Relaxed structures: Pnma TiSi(110) on Fm-3m Co(100)

1 cell of TiSi(110) on 6 of Co(100), with [001] along [011]; the film is strained by −0.2% and −0.7% in the plane and +0.4% along its normal. The learned potential PET-MAD placed the film on the substrate, for up to three pairs of terminations. DFT then relaxed up to 6 Å on each side of the interface, with the rest of the substrate held and the rest of the film rigid, and the same atoms of each slab alone.

The interface (42 Co, 16 Si and 16 Ti atoms), relaxed in r2SCAN+rVV10:
74
Lattice="4.953 0 0 0 7.4294 0 0 0 38.4" pbc="T T F"
Co 0 0 7.449
Co 2.477 0 7.449
Co 0 2.477 7.449
Co 2.477 2.477 7.449
Co 0 4.953 7.449
Co 2.477 4.953 7.449
Co 1.238 1.238 9.2
Co 3.715 1.238 9.2
Co 1.238 3.715 9.2
Co 3.715 3.715 9.2
Co 1.238 6.191 9.2
Co 3.715 6.191 9.2
Co 0 0 10.951
Co 2.477 0 10.951
Co 0 2.477 10.951
Co 2.477 2.477 10.951
Co 0 4.953 10.951
Co 2.477 4.953 10.951
Co 1.238 1.238 12.702
Co 3.715 1.238 12.702
Co 1.238 3.715 12.702
Co 3.715 3.715 12.702
Co 1.238 6.191 12.702
Co 3.715 6.191 12.702
Co 2.469 0 14.433
Co 0.001 2.481 14.449
Co 0.005 7.427 14.433
Co 2.476 2.479 14.455
Co 0.004 4.954 14.458
Co 2.475 4.956 14.46
Co 1.24 1.205 16.18
Co 3.708 1.219 16.159
Co 1.242 3.723 16.237
Co 3.72 3.72 16.197
Co 1.231 6.205 16.202
Co 3.72 6.234 16.169
Co 0.026 2.417 17.829
Co 2.5 0.009 17.936
Co 2.474 2.371 17.888
Co 2.524 4.997 17.878
Co 4.911 5.037 17.882
Co 4.896 0.063 18.016
Si 3.72 3.423 19.458
Ti 1.218 3.877 19.531
Si 1.294 6.403 19.592
Ti 3.718 5.83 20.229
Ti 2.486 1.229 20.441
Si 4.942 0.563 20.881
Si 2.494 3.612 21.537
Ti 0.034 2.935 21.842
Ti 1.325 5.832 22.186
Si 3.898 5.097 22.686
Si 1.397 0.863 22.865
Ti 3.807 0.113 23.315
Ti 2.557 2.962 23.903
Si 0.002 2.209 24.252
Si 2.452 5.459 24.523
Ti 0.052 4.69 24.952
Ti 1.332 0.157 25.419
Si 3.888 6.834 25.84
Si 1.408 2.602 26.108
Ti 3.803 1.86 26.509
Ti 2.533 4.715 27.014
Si 0.003 3.976 27.418
Si 2.426 7.165 27.653
Ti 0.049 6.402 28.121
Ti 1.309 1.857 28.561
Si 3.845 1.115 28.942
Si 1.375 4.253 29.447
Ti 3.801 3.549 29.62
Ti 2.545 6.454 30.047
Si 4.934 5.659 30.709
Si 2.609 1.516 30.928
Ti 0.138 0.693 31.014

The strained slab of Pnma TiSi(110) alone (16 Si and 16 Ti atoms), relaxed in r2SCAN+rVV10:
32
Lattice="4.953 0 0 0 7.4294 0 0 0 25.6" pbc="T T F"
Ti 1.252 4.092 6.945
Si 3.727 3.267 7.018
Si 1.437 6.541 7.262
Ti 3.804 5.734 7.906
Ti 2.561 1.237 8.326
Si 0.025 0.509 8.52
Si 2.505 3.671 9.02
Ti 0.084 2.932 9.368
Ti 1.345 5.806 9.856
Si 3.901 5.052 10.32
Si 1.382 0.823 10.542
Ti 3.8 0.081 10.964
Ti 2.534 2.953 11.45
Si 4.934 2.207 11.85
Si 2.459 5.423 12.159
Ti 0.058 4.662 12.569
Ti 1.338 0.129 13.036
Si 3.893 6.806 13.456
Si 1.413 2.574 13.724
Ti 3.808 1.832 14.126
Ti 2.538 4.688 14.63
Si 0.008 3.949 15.035
Si 2.432 7.137 15.269
Ti 0.054 6.374 15.738
Ti 1.314 1.829 16.177
Si 3.851 1.087 16.558
Si 1.38 4.226 17.064
Ti 3.806 3.521 17.237
Ti 2.55 6.427 17.664
Si 4.94 5.631 18.325
Si 2.614 1.488 18.544
Ti 0.143 0.665 18.63

The interface (42 Co, 16 Si and 16 Ti atoms), relaxed in r2SCAN+rVV10:
74
Lattice="4.953 0 0 0 7.4294 0 0 0 38.4" pbc="T T F"
Co 0 0 7.186
Co 2.477 0 7.186
Co 0 2.477 7.186
Co 2.477 2.477 7.186
Co 0 4.953 7.186
Co 2.477 4.953 7.186
Co 1.238 1.238 8.938
Co 3.715 1.238 8.938
Co 1.238 3.715 8.938
Co 3.715 3.715 8.938
Co 1.238 6.191 8.938
Co 3.715 6.191 8.938
Co 0 0 10.689
Co 2.477 0 10.689
Co 0 2.477 10.689
Co 2.477 2.477 10.689
Co 0 4.953 10.689
Co 2.477 4.953 10.689
Co 1.238 1.238 12.44
Co 3.715 1.238 12.44
Co 1.238 3.715 12.44
Co 3.715 3.715 12.44
Co 1.238 6.191 12.44
Co 3.715 6.191 12.44
Co 4.938 0 14.172
Co 0.009 2.48 14.181
Co 2.477 2.48 14.184
Co 0.002 4.958 14.2
Co 2.476 4.957 14.203
Co 2.464 7.425 14.18
Co 1.225 1.227 15.903
Co 3.715 1.218 15.897
Co 1.253 3.709 15.952
Co 3.741 3.7 15.955
Co 1.207 6.235 15.962
Co 3.698 6.222 15.95
Co 2.578 2.398 17.597
Co 0.009 4.99 17.606
Co 2.494 4.975 17.578
Co 2.336 0.059 17.712
Co 0.043 2.402 17.653
Co 4.836 0.078 17.752
Si 1.371 3.657 19.047
Si 3.567 6.18 19.235
Ti 3.861 3.679 19.535
Ti 1.045 6.181 19.697
Si 0.556 1.431 19.942
Ti 2.992 0.699 20.757
Ti 1.731 3.414 21.489
Si 4.165 2.667 21.757
Si 1.752 5.911 22.011
Ti 4.243 5.175 22.353
Ti 0.572 0.64 22.759
Si 3.124 7.333 23.254
Si 0.567 3.09 23.621
Ti 2.983 2.347 24.01
Ti 1.709 5.253 24.457
Si 4.108 4.5 24.877
Si 1.633 0.278 25.16
Ti 4.189 6.954 25.58
Ti 0.51 2.4 26.027
Si 3.075 1.645 26.452
Si 0.609 4.847 26.715
Ti 2.996 4.084 27.185
Ti 1.722 6.972 27.626
Si 4.149 6.223 28.002
Si 1.636 2.011 28.305
Ti 4.19 1.237 28.73
Ti 0.474 4.098 29.121
Si 2.989 3.339 29.782
Ti 2.949 5.847 30.145
Si 0.508 6.459 30.054
Ti 1.706 1.159 30.644
Si 4.165 0.548 31.266

The strained slab of Pnma TiSi(110) alone (16 Si and 16 Ti atoms), relaxed in r2SCAN+rVV10:
32
Lattice="4.953 0 0 0 7.4294 0 0 0 25.6" pbc="T T F"
Si 1.673 4.141 6.534
Ti 4.19 3.513 7.147
Ti 0.47 6.26 7.64
Si 2.994 5.657 7.718
Si 0.539 1.336 8.016
Ti 2.977 0.575 8.667
Ti 1.728 3.447 9.051
Si 4.125 2.671 9.488
Si 1.679 5.902 9.783
Ti 4.204 5.149 10.159
Ti 0.521 0.614 10.623
Si 3.077 7.276 11.096
Si 0.593 3.079 11.341
Ti 2.989 2.316 11.764
Ti 1.705 5.21 12.239
Si 4.104 4.458 12.659
Si 1.629 0.236 12.942
Ti 4.185 6.912 13.362
Ti 0.506 2.357 13.809
Si 3.071 1.602 14.234
Si 0.605 4.805 14.497
Ti 2.992 4.042 14.967
Ti 1.718 6.93 15.409
Si 4.145 6.181 15.784
Si 1.632 1.969 16.088
Ti 4.186 1.195 16.513
Ti 0.469 4.056 16.904
Si 2.985 3.297 17.564
Si 0.504 6.416 17.836
Ti 2.945 5.805 17.927
Ti 1.702 1.117 18.427
Si 4.161 0.505 19.049
